Relaxed structures from a DFT study of interstitial H in amorphous Ga2O3

They can include metastable forms and reference structures, such as a clean host or a free molecule. Learned potentials proposed many of the starting structures, and made any amorphous part.

A periodic cell (Ga72HO108, charge +1), relaxed in r2SCAN:
181
Lattice="12.8193 0 0 0 12.8193 0 0 0 12.8193" pbc="T T T"
O 3.849 7.945 0.127
Ga 8.309 9.394 0.129
O 12.076 9.689 0.09
O 10.625 2.3 0.271
Ga 11.507 3.901 0.32
O 2.783 12.632 0.341
O 8.108 3.849 0.53
Ga 6.5 1.758 0.645
O 1.757 9.845 0.619
O 5.754 0.069 0.676
Ga 1.635 1.192 0.726
O 8.151 11.162 0.716
Ga 1.85 4.669 0.897
Ga 4.774 6.465 0.939
O 10.509 12.24 0.888
O 0.493 7.335 0.969
Ga 3.188 10.98 1.038
O 0.1 0.357 1.42
O 6.568 5.588 1.377
Ga 11.51 6.819 1.35
O 8.598 8.209 1.424
O 2.023 2.851 1.477
Ga 11.181 1.126 1.584
O 11.017 5.093 1.696
Ga 0.22 9.137 1.758
O 3.544 5.481 1.865
Ga 7.37 7.113 2.06
O 5.636 7.82 2.1
O 4.785 10.724 2.087
Ga 9.083 12.014 2.161
Ga 7.33 4.041 2.273
O 6.592 2.341 2.365
O 12.039 2.805 2.462
O 11.489 8.195 2.545
O 1.032 5.034 2.622
Ga 5.572 12.404 2.551
O 4.345 1.038 2.834
O 12.434 10.551 2.845
O 9.829 0.812 2.943
O 1.599 8.403 3.004
O 2.355 11.378 2.995
Ga 0.484 12.196 2.99
Ga 1.044 3.01 3.067
Ga 5.382 9.323 3.115
O 7.337 12.229 3.086
O 8.861 3.99 3.328
Ga 10.802 3.962 3.332
O 1.599 1.033 3.451
Ga 1.458 6.613 3.527
O 9.462 10.757 3.503
Ga 5.111 2.583 3.577
O 5.794 4.403 3.648
Ga 4.086 5.165 3.619
Ga 10.877 9.542 3.683
O 7.846 6.655 3.791
Ga 3.187 0.101 4.005
Ga 2.394 9.725 3.951
O 3.43 3.475 4.13
O 6.961 9.449 4.09
O 4.085 9.13 4.417
Ga 7.855 11.055 4.483
O 4.835 12.075 4.518
O 3.018 6.353 4.561
O 12.425 12.814 4.57
Ga 9.665 1.287 4.74
Ga 8.685 5.241 4.666
O 10.562 5.409 4.668
O 10.899 2.704 4.873
O 0.939 3.079 4.945
Ga 8.088 8.146 4.852
O 9.909 8.284 4.861
H 0.344 10.089 5.146
O 0.47 6.854 5.156
O 1.285 10.433 5.239
Ga 0.812 1.197 5.319
O 5.691 2.051 5.281
O 11.614 10.04 5.413
Ga 5.822 0.272 5.69
O 2.45 0.396 5.792
O 8.366 2.106 5.781
Ga 2.555 3.576 5.756
Ga 11.674 6.287 5.846
Ga 11.666 11.839 5.942
O 7.387 12.176 5.886
O 10.014 12.63 5.92
O 7.593 4.917 6.068
Ga 4.269 8.696 6.226
Ga 6.583 3.328 6.28
O 8.588 9.972 6.31
Ga 1.932 6.803 6.401
Ga 11.603 3.161 6.494
O 7.316 7.622 6.468
O 2.48 8.58 6.564
Ga 10.375 9.168 6.557
O 12.361 4.796 6.776
O 12.788 1.787 6.948
O 2.38 5.038 6.896
O 5.522 9.864 6.858
O 5.215 4.502 6.998
Ga 6.331 6.064 7.039
Ga 1.541 10.457 7.093
O 3.194 2.604 7.205
O 10.893 7.41 7.167
Ga 8.783 11.763 7.247
O 4.788 7.237 7.269
O 0.153 11.816 7.25
O 4.969 0.226 7.39
Ga 7.227 9.249 7.437
Ga 3.141 0.739 7.492
Ga 8.83 2.101 7.564
O 3.085 11.186 7.849
O 10.355 3.095 7.895
O 10.465 10.575 7.899
O 7.223 2.86 7.996
Ga 5.312 11.345 7.956
O 0.944 6.826 8.13
Ga 3.65 4.158 8.263
O 7.231 11.098 8.348
O 8.934 0.441 8.355
Ga 0.578 5.018 8.363
O 0.602 9.764 8.546
Ga 0.194 1.254 8.695
O 6.721 5.813 8.875
Ga 10.875 6.823 8.942
Ga 12.031 11.054 8.86
O 1.983 0.767 9.013
Ga 4.267 7.367 9.055
O 11.699 0.086 9.198
O 7.564 8.765 9.202
O 1.743 3.986 9.306
Ga 6.651 3.975 9.319
O 11.729 5.213 9.319
O 3.649 5.708 9.438
Ga 0.923 8.164 9.401
O 2.902 8.555 9.355
Ga 3.151 10.345 9.528
O 4.896 3.353 9.571
Ga 10.892 3.577 9.74
O 4.988 10.64 9.653
Ga 10.058 0.55 9.816
O 9.302 6.654 9.831
O 12.473 2.603 9.882
O 11.817 8.068 9.913
Ga 7.312 7.13 10.082
Ga 6.901 10.316 10.101
O 9.691 2.248 10.335
O 5.413 7.807 10.399
O 2.06 11.231 10.72
Ga 2.358 0.223 10.848
O 7.611 3.879 10.844
O 12.132 10.882 10.798
O 4.195 0.632 10.898
Ga 1.133 3.195 10.953
O 6.77 11.97 11.016
Ga 4.478 2.461 11.134
O 9.634 12.172 11.095
Ga 3.554 5.189 11.188
O 1.171 8.478 11.241
O 2.979 3.458 11.571
O 10.34 4.365 11.597
Ga 9.482 5.997 11.557
Ga 11.249 8.548 11.595
O 1.274 1.416 11.699
O 7.706 6.446 11.812
O 6.841 9.356 11.818
O 9.735 9.62 11.782
Ga 0.815 10.241 11.78
Ga 5.03 8.892 11.879
Ga 5.138 12.157 11.901
Ga 9.024 2.821 12.025
O 5.093 5.589 12.105
Ga 8.146 12.378 12.145
O 4.278 10.565 12.247
Ga 10.832 11.174 12.199
Ga 6.774 4.744 12.304
O 2.263 5.882 12.313
O 5.597 2.954 12.464
O 0.379 4.07 12.484
O 10.752 7.005 12.478
O 8.067 1.292 12.627
Ga 1.977 7.679 12.698

A periodic cell (Ga72HO108, charge +1), relaxed in HSE06:
181
Lattice="12.8193 0 0 0 12.8193 0 0 0 12.8193" pbc="T T T"
O 3.851 7.935 0.118
Ga 8.302 9.41 0.12
O 12.082 9.69 0.08
O 10.617 2.318 0.284
Ga 11.5 3.914 0.312
O 2.779 12.631 0.358
O 8.093 3.849 0.523
Ga 6.501 1.762 0.641
O 1.757 9.85 0.622
O 5.75 0.077 0.675
Ga 1.63 1.189 0.723
O 8.163 11.178 0.701
Ga 1.848 4.665 0.906
Ga 4.775 6.46 0.94
O 10.515 12.246 0.881
O 0.488 7.346 0.961
Ga 3.188 10.979 1.034
Ga 11.51 6.828 1.345
O 0.097 0.374 1.436
O 6.574 5.603 1.374
O 8.563 8.225 1.412
O 2.006 2.848 1.477
Ga 11.177 1.134 1.583
O 11.036 5.101 1.694
Ga 0.218 9.139 1.756
O 3.551 5.471 1.861
Ga 7.355 7.127 2.069
O 5.619 7.82 2.116
O 4.773 10.728 2.099
Ga 9.09 12.016 2.153
Ga 7.324 4.049 2.265
O 6.591 2.35 2.355
O 12.029 2.811 2.478
O 11.479 8.207 2.532
Ga 5.569 12.407 2.546
O 1.044 5.036 2.626
O 4.355 1.043 2.848
O 12.438 10.552 2.842
O 9.837 0.806 2.946
O 1.587 8.396 3.012
O 2.347 11.378 3.017
Ga 0.486 12.196 2.994
Ga 1.029 3.003 3.065
Ga 5.368 9.325 3.125
O 7.335 12.226 3.069
O 8.861 4.017 3.313
Ga 10.796 3.97 3.334
O 1.601 1.031 3.455
Ga 1.466 6.607 3.54
O 9.456 10.757 3.493
Ga 5.126 2.584 3.585
O 5.795 4.405 3.631
Ga 4.087 5.158 3.61
Ga 10.873 9.546 3.679
O 7.851 6.673 3.792
Ga 3.19 0.102 4.004
Ga 2.382 9.72 3.953
O 3.454 3.476 4.148
O 6.953 9.456 4.092
O 4.072 9.133 4.424
Ga 7.848 11.062 4.462
O 4.841 12.086 4.515
O 3.026 6.343 4.553
O 12.442 12.806 4.58
Ga 9.679 1.282 4.743
Ga 8.681 5.254 4.658
O 10.558 5.408 4.678
O 10.896 2.71 4.878
O 0.956 3.074 4.941
Ga 8.081 8.16 4.858
O 9.898 8.3 4.86
O 0.472 6.831 5.166
H 0.336 10.078 5.156
Ga 0.823 1.196 5.316
O 5.714 2.053 5.285
O 1.279 10.396 5.258
O 11.607 10.041 5.406
Ga 5.827 0.272 5.69
O 2.458 0.404 5.792
O 8.381 2.098 5.78
Ga 2.56 3.586 5.756
Ga 11.677 6.271 5.857
Ga 11.669 11.833 5.942
O 7.391 12.171 5.873
O 10.022 12.624 5.917
O 7.587 4.921 6.054
Ga 4.264 8.684 6.231
Ga 6.588 3.335 6.287
O 8.587 9.968 6.324
Ga 1.921 6.794 6.416
Ga 11.606 3.15 6.497
O 7.311 7.627 6.466
O 2.483 8.556 6.576
Ga 10.374 9.169 6.552
O 12.364 4.783 6.786
O 12.795 1.781 6.944
O 2.394 5.042 6.897
O 5.512 9.856 6.859
O 5.229 4.504 7.012
Ga 6.34 6.067 7.046
Ga 1.537 10.451 7.102
O 3.195 2.618 7.209
O 10.897 7.41 7.165
Ga 8.777 11.759 7.237
O 4.801 7.24 7.282
O 0.148 11.801 7.253
O 4.959 0.212 7.38
Ga 7.218 9.253 7.437
Ga 3.147 0.762 7.484
Ga 8.835 2.092 7.557
O 10.362 3.075 7.896
O 10.473 10.568 7.894
O 3.085 11.161 7.852
O 7.239 2.867 7.992
Ga 5.292 11.334 7.952
O 0.937 6.819 8.144
O 8.942 0.434 8.347
Ga 3.659 4.167 8.263
O 7.214 11.1 8.341
Ga 0.564 5.017 8.381
O 0.607 9.763 8.559
Ga 0.196 1.249 8.69
O 6.738 5.81 8.873
Ga 10.876 6.832 8.942
Ga 12.029 11.049 8.861
O 1.985 0.76 9.001
Ga 4.267 7.362 9.06
O 11.704 0.084 9.195
O 7.548 8.771 9.2
O 1.737 4.004 9.319
Ga 6.654 3.974 9.315
O 11.707 5.21 9.31
O 3.663 5.701 9.45
Ga 0.925 8.163 9.406
O 2.903 8.547 9.36
Ga 3.143 10.335 9.53
O 4.903 3.346 9.564
Ga 10.895 3.566 9.736
O 4.978 10.638 9.652
Ga 10.062 0.548 9.808
O 9.308 6.679 9.834
O 12.484 2.604 9.87
O 11.825 8.057 9.929
Ga 7.311 7.135 10.076
Ga 6.883 10.319 10.093
O 9.707 2.242 10.342
O 5.412 7.808 10.401
O 2.068 11.23 10.727
Ga 2.36 0.222 10.835
O 7.609 3.873 10.839
O 12.137 10.889 10.8
O 4.19 0.631 10.907
Ga 1.136 3.195 10.956
O 6.764 11.966 11.018
Ga 4.482 2.459 11.126
O 9.638 12.179 11.092
Ga 3.552 5.183 11.197
O 1.187 8.48 11.241
Ga 9.481 6.002 11.548
O 2.985 3.452 11.56
O 10.336 4.37 11.594
Ga 11.243 8.55 11.6
O 1.284 1.412 11.694
O 7.705 6.435 11.793
O 6.836 9.362 11.811
O 9.74 9.629 11.791
Ga 0.816 10.235 11.78
Ga 5.029 8.892 11.878
Ga 5.139 12.159 11.906
Ga 9.019 2.824 12.022
O 5.091 5.579 12.111
Ga 8.147 12.386 12.13
Ga 10.833 11.179 12.194
Ga 6.773 4.744 12.294
O 2.263 5.874 12.324
O 4.288 10.566 12.255
O 5.601 2.945 12.45
O 0.377 4.063 12.485
O 10.739 7.011 12.482
O 8.062 1.295 12.614
Ga 1.977 7.671 12.697

A periodic cell (Ga72HO108, charge +1), relaxed in r2SCAN:
181
Lattice="12.8193 0 0 0 12.8193 0 0 0 12.8193" pbc="T T T"
O 3.842 7.941 0.112
Ga 8.316 9.389 0.123
O 12.09 9.651 0.081
O 10.647 2.269 0.294
O 2.792 12.65 0.295
Ga 11.521 3.885 0.352
O 8.114 3.838 0.541
O 1.762 9.839 0.597
O 5.78 0.072 0.671
Ga 1.672 1.233 0.708
Ga 6.516 1.766 0.655
O 8.21 11.175 0.7
Ga 1.865 4.68 0.897
Ga 4.782 6.469 0.924
O 0.53 7.322 0.993
O 10.671 12.086 1.002
Ga 3.177 11.003 1.062
Ga 11.53 6.824 1.33
O 0.158 0.415 1.447
O 6.575 5.582 1.373
O 8.62 8.217 1.435
O 2.053 2.87 1.495
Ga 11.229 1.131 1.629
O 11.024 5.108 1.704
Ga 0.272 9.126 1.735
O 3.551 5.483 1.848
H 11.752 11.154 1.939
Ga 7.378 7.112 2.043
O 5.656 7.84 2.041
O 4.823 10.738 2.067
Ga 9.094 11.992 2.173
Ga 7.325 4.041 2.285
O 6.596 2.336 2.377
O 12.057 2.825 2.475
O 11.51 8.241 2.522
O 1.043 5.047 2.618
O 12.381 10.742 2.602
Ga 5.595 12.401 2.554
O 9.856 0.778 2.942
O 4.367 1.011 2.869
O 2.395 11.38 2.902
Ga 0.653 12.289 3.022
Ga 1.077 3.041 3.089
O 1.524 8.48 3.073
Ga 5.366 9.32 3.087
O 7.361 12.213 3.09
O 8.862 3.991 3.33
Ga 10.803 3.957 3.352
O 1.678 1.057 3.492
Ga 1.437 6.645 3.512
O 9.445 10.687 3.484
Ga 5.109 2.574 3.589
O 5.777 4.398 3.64
Ga 4.066 5.159 3.609
Ga 10.707 9.345 3.748
O 7.787 6.628 3.786
Ga 3.228 0.06 4.076
O 3.422 3.471 4.142
O 6.939 9.438 4.084
Ga 2.36 9.747 4.095
O 4.089 9.084 4.377
O 12.434 0.044 4.511
O 3.001 6.362 4.531
Ga 7.849 11.03 4.493
O 4.874 12.052 4.557
Ga 8.681 5.244 4.667
O 10.559 5.393 4.674
Ga 9.699 1.239 4.763
O 10.903 2.686 4.88
Ga 7.986 8.107 4.875
O 9.812 8.149 4.896
O 0.935 3.09 4.96
O 0.449 6.815 5.137
O 1.506 10.833 5.199
O 5.71 2.053 5.291
O 11.537 9.948 5.345
Ga 0.825 1.203 5.35
Ga 5.857 0.276 5.716
O 2.511 0.531 5.822
O 8.391 2.064 5.792
Ga 2.56 3.556 5.782
Ga 11.734 11.734 5.783
Ga 11.67 6.264 5.858
O 7.419 12.167 5.891
O 10.062 12.551 5.878
O 7.591 4.919 6.073
Ga 4.248 8.693 6.197
Ga 6.588 3.332 6.293
O 8.573 9.937 6.297
Ga 1.924 6.803 6.365
O 2.426 8.608 6.409
Ga 11.603 3.149 6.503
O 7.259 7.618 6.498
Ga 10.352 9.141 6.575
O 12.352 4.785 6.794
O 2.379 5.046 6.891
O 5.492 9.855 6.864
O 12.805 1.8 6.968
O 5.216 4.503 7.004
Ga 1.522 10.542 6.976
Ga 6.301 6.063 7.053
O 10.881 7.389 7.168
Ga 8.831 11.736 7.238
O 0.079 11.836 7.209
O 3.213 2.633 7.256
O 4.733 7.23 7.256
O 5.006 0.248 7.415
Ga 3.174 0.759 7.538
Ga 7.205 9.264 7.451
Ga 8.838 2.082 7.575
O 3.084 11.246 7.84
O 10.356 3.087 7.905
O 10.43 10.523 7.927
O 7.235 2.858 8.004
Ga 5.275 11.343 7.952
O 0.94 6.839 8.093
Ga 3.657 4.185 8.274
O 7.221 11.09 8.339
O 8.981 0.415 8.354
Ga 0.586 5.031 8.362
O 0.642 9.81 8.494
Ga 0.203 1.247 8.707
Ga 12.026 11.047 8.813
O 6.714 5.818 8.885
Ga 10.873 6.81 8.94
O 1.99 0.778 9.038
Ga 4.264 7.389 9.054
O 7.559 8.762 9.211
O 11.736 0.067 9.253
O 1.745 4.022 9.33
Ga 6.667 3.98 9.329
O 11.735 5.213 9.333
Ga 0.923 8.196 9.34
O 2.892 8.577 9.279
O 3.654 5.727 9.441
Ga 3.11 10.369 9.483
O 4.909 3.381 9.59
Ga 10.9 3.574 9.744
O 4.964 10.635 9.655
Ga 10.088 0.549 9.828
O 9.307 6.647 9.84
O 12.48 2.606 9.883
O 11.825 8.076 9.87
Ga 7.311 7.131 10.093
Ga 6.875 10.315 10.092
O 9.7 2.244 10.345
O 5.405 7.824 10.405
O 2.046 11.234 10.715
O 7.636 3.89 10.849
O 12.108 10.811 10.773
Ga 2.364 0.223 10.878
O 4.204 0.639 10.888
Ga 1.136 3.209 10.955
O 6.755 11.975 11.004
Ga 4.489 2.463 11.136
Ga 3.566 5.183 11.181
O 1.181 8.466 11.201
O 9.661 12.223 11.161
Ga 11.258 8.552 11.549
O 2.99 3.455 11.579
O 10.352 4.353 11.624
Ga 9.493 5.987 11.563
O 1.272 1.434 11.697
O 7.718 6.454 11.825
O 6.837 9.375 11.83
O 9.732 9.609 11.764
Ga 0.818 10.224 11.756
Ga 5.022 8.912 11.885
Ga 5.124 12.164 11.908
Ga 9.043 2.817 12.04
O 5.106 5.589 12.095
Ga 8.114 12.387 12.134
Ga 10.829 11.149 12.178
Ga 6.784 4.74 12.31
O 2.263 5.875 12.295
O 4.268 10.576 12.26
O 5.615 2.953 12.462
O 0.387 4.066 12.502
O 10.777 7.011 12.46
O 8.091 1.289 12.654
Ga 1.984 7.669 12.659

A periodic cell (Ga72HO108, charge +1), relaxed in HSE06:
181
Lattice="12.8193 0 0 0 12.8193 0 0 0 12.8193" pbc="T T T"
O 3.844 7.931 0.101
Ga 8.309 9.406 0.117
O 12.096 9.652 0.072
O 10.637 2.288 0.306
Ga 11.513 3.899 0.341
O 2.788 12.651 0.313
O 8.1 3.839 0.533
O 1.764 9.844 0.601
O 5.778 0.081 0.672
Ga 1.669 1.236 0.701
Ga 6.518 1.773 0.65
O 8.221 11.191 0.687
Ga 1.86 4.68 0.907
Ga 4.781 6.465 0.924
O 0.524 7.332 0.988
O 10.677 12.091 0.992
Ga 3.174 11.007 1.065
Ga 11.53 6.834 1.326
O 6.58 5.598 1.368
O 8.586 8.232 1.425
O 0.154 0.441 1.456
O 2.036 2.871 1.494
Ga 11.224 1.141 1.625
O 11.042 5.116 1.702
Ga 0.273 9.129 1.733
O 3.556 5.477 1.845
H 11.769 11.161 1.923
Ga 7.36 7.128 2.053
O 5.635 7.84 2.059
O 4.811 10.743 2.081
Ga 9.104 11.99 2.167
Ga 7.32 4.051 2.276
O 6.599 2.347 2.368
O 12.046 2.833 2.489
O 11.5 8.254 2.512
Ga 5.596 12.406 2.55
O 1.052 5.052 2.623
O 12.398 10.755 2.58
O 9.866 0.768 2.943
O 4.381 1.02 2.878
O 2.393 11.385 2.922
Ga 0.656 12.299 3.017
Ga 1.058 3.039 3.084
O 1.514 8.475 3.079
Ga 5.35 9.323 3.099
O 7.362 12.21 3.074
O 8.862 4.02 3.316
Ga 10.795 3.966 3.354
O 1.682 1.059 3.491
Ga 1.446 6.642 3.529
O 9.434 10.679 3.474
Ga 5.128 2.579 3.597
O 5.78 4.402 3.623
Ga 4.068 5.154 3.601
Ga 10.686 9.334 3.748
O 7.787 6.646 3.789
Ga 3.236 0.069 4.069
O 6.927 9.443 4.089
Ga 2.35 9.749 4.091
O 3.45 3.474 4.16
O 4.075 9.091 4.389
O 12.454 0.036 4.517
O 3.01 6.354 4.525
Ga 7.84 11.035 4.475
O 4.882 12.069 4.552
Ga 8.676 5.257 4.66
O 10.554 5.392 4.684
Ga 9.716 1.23 4.764
O 10.903 2.689 4.883
Ga 7.973 8.117 4.885
O 9.796 8.152 4.899
O 0.954 3.084 4.954
O 0.451 6.799 5.149
O 1.485 10.792 5.217
Ga 0.838 1.202 5.345
O 5.735 2.056 5.296
O 11.517 9.945 5.332
Ga 5.865 0.276 5.717
O 2.515 0.523 5.818
O 8.409 2.051 5.789
Ga 2.566 3.57 5.779
Ga 11.745 11.722 5.779
Ga 11.673 6.249 5.869
O 7.425 12.162 5.88
O 10.074 12.54 5.872
O 7.585 4.923 6.06
Ga 4.243 8.682 6.205
Ga 6.59 3.34 6.302
O 8.57 9.931 6.309
Ga 1.913 6.797 6.384
O 2.433 8.582 6.439
Ga 11.608 3.137 6.504
O 7.251 7.622 6.501
Ga 10.349 9.14 6.571
O 12.356 4.771 6.801
O 2.392 5.05 6.892
O 5.484 9.848 6.866
O 12.814 1.792 6.962
O 5.227 4.504 7.019
Ga 1.523 10.532 6.99
Ga 6.307 6.065 7.062
O 10.886 7.387 7.166
Ga 8.834 11.73 7.227
O 0.074 11.816 7.214
O 3.209 2.643 7.254
O 4.746 7.232 7.272
O 4.995 0.234 7.404
Ga 3.179 0.778 7.526
Ga 7.197 9.269 7.453
Ga 8.842 2.072 7.565
O 3.086 11.218 7.846
O 10.364 3.065 7.904
O 10.434 10.515 7.923
O 7.252 2.864 7.998
Ga 5.255 11.332 7.95
O 0.932 6.83 8.11
O 8.989 0.408 8.345
Ga 3.663 4.189 8.275
O 7.205 11.09 8.334
Ga 0.571 5.03 8.378
O 0.647 9.808 8.51
Ga 0.206 1.24 8.699
Ga 12.024 11.042 8.814
O 6.73 5.812 8.886
Ga 10.873 6.818 8.941
O 1.994 0.768 9.022
Ga 4.262 7.382 9.063
O 11.739 0.065 9.248
O 7.544 8.767 9.211
O 1.74 4.036 9.338
Ga 6.669 3.974 9.325
O 11.714 5.209 9.323
Ga 0.923 8.194 9.35
O 2.891 8.565 9.299
O 3.669 5.717 9.453
Ga 3.104 10.356 9.489
O 4.916 3.366 9.579
Ga 10.905 3.562 9.737
O 4.956 10.63 9.655
Ga 10.091 0.546 9.819
O 9.311 6.668 9.842
O 12.491 2.607 9.869
O 11.83 8.066 9.886
Ga 7.309 7.135 10.088
Ga 6.859 10.318 10.085
O 9.716 2.239 10.35
O 5.404 7.824 10.407
O 2.055 11.233 10.724
O 7.631 3.881 10.845
O 12.113 10.82 10.776
Ga 2.366 0.222 10.862
O 4.199 0.638 10.9
Ga 1.138 3.208 10.956
O 6.751 11.97 11.009
Ga 4.493 2.461 11.128
Ga 3.563 5.179 11.191
O 1.186 8.466 11.207
O 9.663 12.228 11.155
O 2.994 3.45 11.566
O 10.346 4.359 11.62
Ga 9.492 5.993 11.554
Ga 11.254 8.554 11.557
O 1.284 1.432 11.689
O 7.718 6.442 11.807
O 6.833 9.379 11.825
O 9.738 9.616 11.774
Ga 0.819 10.22 11.757
Ga 5.021 8.914 11.884
Ga 5.125 12.165 11.916
Ga 9.036 2.823 12.034
O 5.103 5.579 12.103
Ga 8.117 12.396 12.12
Ga 10.829 11.154 12.172
Ga 6.783 4.741 12.301
O 2.261 5.868 12.305
O 4.277 10.578 12.272
O 5.617 2.946 12.451
O 0.383 4.059 12.501
O 10.764 7.017 12.465
O 8.084 1.295 12.636
Ga 1.983 7.664 12.66

A periodic cell (Ga72HO108, charge +1), relaxed in r2SCAN:
181
Lattice="12.8193 0 0 0 12.8193 0 0 0 12.8193" pbc="T T T"
O 3.863 7.931 0.078
Ga 8.301 9.393 0.103
O 12.085 9.687 0.103
O 10.627 2.286 0.301
O 2.768 12.636 0.281
Ga 11.485 3.899 0.402
Ga 6.495 1.791 0.626
O 8.098 3.831 0.557
O 1.781 9.799 0.6
O 5.743 0.109 0.673
O 8.14 11.151 0.708
Ga 1.622 1.178 0.759
Ga 1.864 4.666 0.944
Ga 4.724 6.45 0.908
O 10.504 12.233 0.877
O 0.518 7.334 1.003
Ga 3.169 10.996 1.073
O 6.485 5.557 1.307
O 8.575 8.154 1.347
Ga 11.519 6.838 1.365
O 0.108 0.342 1.465
O 2.049 2.833 1.503
Ga 11.197 1.097 1.599
O 11.004 5.12 1.735
Ga 0.239 9.144 1.788
O 3.567 5.418 1.854
Ga 7.328 7.086 1.992
O 5.615 7.811 2.06
O 4.832 10.737 2.055
Ga 9.091 11.997 2.158
Ga 7.309 4.029 2.297
O 6.558 2.335 2.357
O 12.053 2.817 2.458
O 11.492 8.214 2.549
O 1.048 5.033 2.646
Ga 5.58 12.411 2.555
O 12.437 10.565 2.848
O 9.85 0.799 2.945
O 4.332 0.996 2.888
O 2.384 11.359 2.878
Ga 0.527 12.172 3.037
Ga 1.055 3.008 3.082
O 1.579 8.434 3.067
Ga 5.378 9.323 3.085
O 7.351 12.241 3.072
O 8.871 4.003 3.32
Ga 10.821 3.956 3.352
O 1.626 0.997 3.488
Ga 1.458 6.63 3.537
O 9.479 10.756 3.507
Ga 5.093 2.549 3.604
Ga 4.098 5.147 3.632
O 5.815 4.39 3.653
O 7.841 6.664 3.725
Ga 10.938 9.568 3.724
O 6.971 9.467 4.047
Ga 3.186 0.009 4.082
Ga 2.355 9.752 4.059
O 3.446 3.469 4.178
O 4.091 9.066 4.357
O 3.027 6.334 4.549
Ga 7.863 11.07 4.474
O 12.41 0.035 4.564
Ga 8.751 5.308 4.61
O 4.857 12.038 4.563
Ga 9.734 1.251 4.744
O 10.616 5.417 4.66
Ga 8.102 8.17 4.775
O 9.913 8.282 4.844
O 10.921 2.71 4.879
O 0.931 3.097 4.95
O 0.475 6.815 5.163
O 1.698 10.892 5.25
Ga 0.842 1.191 5.32
O 5.738 2.05 5.292
O 11.625 10.024 5.458
Ga 5.831 0.266 5.721
O 2.549 0.621 5.838
O 8.412 2.104 5.754
Ga 2.526 3.576 5.792
Ga 11.688 6.29 5.873
Ga 11.731 11.803 5.907
O 7.426 12.21 5.872
O 10.07 12.634 5.954
O 7.733 4.949 6.051
Ga 6.767 3.322 6.172
Ga 4.267 8.677 6.162
O 8.589 9.998 6.294
Ga 1.928 6.793 6.4
O 7.346 7.658 6.407
Ga 11.651 3.16 6.492
O 2.466 8.574 6.475
Ga 10.364 9.184 6.546
O 5.357 4.547 6.823
O 12.392 4.798 6.826
O 5.492 9.879 6.802
O 0.015 1.797 6.939
O 2.428 5.054 6.936
Ga 6.45 6.099 6.992
Ga 1.56 10.551 7.005
O 10.85 7.41 7.158
Ga 8.796 11.756 7.241
O 3.207 2.706 7.312
O 4.852 7.258 7.253
O 0.148 11.892 7.287
O 4.997 0.243 7.431
Ga 7.194 9.286 7.385
Ga 8.879 2.059 7.538
Ga 3.199 0.829 7.561
O 7.302 2.888 7.943
O 10.388 3.054 7.878
O 10.447 10.549 7.942
O 3.118 11.212 7.899
Ga 5.199 11.31 7.946
Ga 3.984 4.248 8.06
O 0.895 6.881 8.092
O 7.192 11.102 8.318
O 8.934 0.425 8.369
Ga 0.465 5.125 8.469
O 0.671 9.823 8.516
Ga 0.21 1.161 8.645
O 6.796 5.798 8.835
Ga 10.806 6.892 8.937
Ga 12.03 11.038 8.857
Ga 4.301 7.388 9.015
O 2.01 0.808 9.057
O 7.456 8.751 9.151
O 11.714 0.07 9.267
Ga 6.767 3.96 9.303
O 11.567 5.249 9.302
O 3.779 5.665 9.317
Ga 0.906 8.208 9.366
O 2.911 8.524 9.352
O 5.007 3.335 9.486
Ga 3.1 10.333 9.537
O 12.549 2.656 9.723
Ga 10.895 3.553 9.706
O 4.971 10.53 9.651
Ga 10.056 0.526 9.828
O 1.471 4.554 9.858
O 9.287 6.76 9.91
O 11.811 8.1 9.885
Ga 7.364 7.129 10.055
Ga 6.885 10.344 10.059
O 9.753 2.233 10.361
O 5.386 7.659 10.487
O 2.039 11.24 10.733
O 12.112 10.83 10.792
Ga 2.36 0.236 10.922
O 4.199 0.667 10.896
O 7.671 3.857 10.85
Ga 3.005 5.099 10.874
O 6.74 11.976 11.011
Ga 4.509 2.514 11.064
Ga 0.994 3.132 11.055
O 9.609 12.152 11.098
O 1.158 8.468 11.219
H 5.176 6.357 11.338
O 2.934 3.35 11.494
O 10.342 4.364 11.646
Ga 9.482 5.995 11.603
Ga 11.266 8.555 11.588
O 1.157 1.363 11.739
O 7.671 6.397 11.802
O 6.846 9.347 11.763
O 9.738 9.607 11.778
Ga 0.808 10.235 11.789
O 5.006 5.574 11.947
Ga 5.03 8.949 11.87
Ga 5.119 12.19 11.914
Ga 9.057 2.817 12.048
Ga 8.12 12.375 12.144
Ga 10.822 11.161 12.197
Ga 6.77 4.693 12.299
O 4.267 10.591 12.252
O 5.599 3.011 12.438
O 2.276 5.883 12.36
O 10.781 7.006 12.479
O 8.049 1.3 12.593
O 0.361 4.039 12.587
Ga 1.97 7.704 12.7
